Relaxed structures: Pnma GeSe(001) on Pnma GdScO3(100)

2 cells of GeSe(001) on 2 of GdScO3(100), with [010] along [010]; the film is strained by +4.5% and +0.0% in the plane and −4.1% along its normal. The learned potential PET-MAD placed the film on the substrate, for up to three pairs of terminations. DFT then relaxed up to 6 Å on each side of the interface, with the rest of the substrate held and the rest of the film rigid, and the same atoms of each slab alone.

The strained slab of Pnma GeSe(001) alone (40 Ge and 40 Se atoms), relaxed in r2SCAN+rVV10:
80
Lattice="0 7.9097 0 -10.9026 0 0 0 0 35.84" pbc="T T F"
Ge -4.976 1.546 6.778
Ge -4.974 5.5 6.777
Se -2.769 1.543 8.004
Se -2.768 5.497 8.003
Se -5.952 3.524 8.136
Se -5.952 7.477 8.135
Ge -8.512 3.521 8.514
Ge -8.512 7.476 8.514
Ge -3.092 3.52 9.683
Ge -3.09 7.474 9.683
Se -8.284 1.543 10.171
Se -0.611 3.518 10.194
Se -8.284 5.498 10.171
Se -0.61 7.473 10.194
Ge -5.746 1.542 10.745
Ge -5.746 5.497 10.745
Ge -0.385 1.541 11.878
Ge -0.385 5.495 11.878
Se -6.051 3.52 12.403
Se -6.051 7.475 12.402
Se -2.865 1.542 12.468
Se -2.865 5.497 12.468
Ge -8.538 3.525 12.927
Ge -8.538 7.48 12.927
Ge -3.085 3.525 14.15
Ge -3.085 7.479 14.15
Se -8.313 1.543 14.607
Se -8.313 5.498 14.607
Se -0.597 3.517 14.662
Se -0.597 7.472 14.662
Ge -5.826 1.52 15.116
Ge -5.826 5.475 15.116
Ge -0.375 1.531 16.341
Ge -0.375 5.486 16.341
Se -6.052 3.509 16.797
Se -6.052 7.464 16.797
Se -2.865 1.542 16.851
Se -2.865 5.497 16.851
Ge -8.538 3.525 17.309
Ge -8.538 7.48 17.309
Ge -3.085 3.525 18.533
Ge -3.085 7.479 18.533
Se -8.313 1.543 18.99
Se -0.597 3.517 19.045
Se -8.313 5.498 18.99
Se -0.597 7.472 19.045
Ge -5.826 1.52 19.499
Ge -5.826 5.475 19.499
Ge -0.375 1.531 20.724
Ge -0.375 5.486 20.724
Se -2.865 1.542 21.234
Se -6.052 3.509 21.179
Se -2.865 5.497 21.234
Se -6.052 7.464 21.179
Ge -8.538 3.525 21.692
Ge -8.538 7.48 21.692
Ge -3.085 3.525 22.916
Ge -3.085 7.479 22.916
Se -8.313 1.543 23.373
Se -0.597 3.517 23.428
Se -8.313 5.498 23.373
Se -0.597 7.472 23.428
Ge -5.838 1.54 23.959
Ge -5.838 5.495 23.959
Ge -0.298 1.537 25.082
Ge -0.298 5.491 25.082
Se -6.057 3.519 25.629
Se -6.057 7.474 25.629
Se -2.817 1.538 25.695
Se -2.817 5.493 25.695
Ge -8.523 3.524 26.193
Ge -8.523 7.478 26.193
Ge -3.053 3.519 27.335
Ge -3.053 7.474 27.335
Se -0.506 3.526 27.756
Se -0.506 7.481 27.756
Se -8.196 1.549 27.852
Se -8.196 5.504 27.852
Ge -10.402 1.548 29.091
Ge -10.402 5.503 29.091
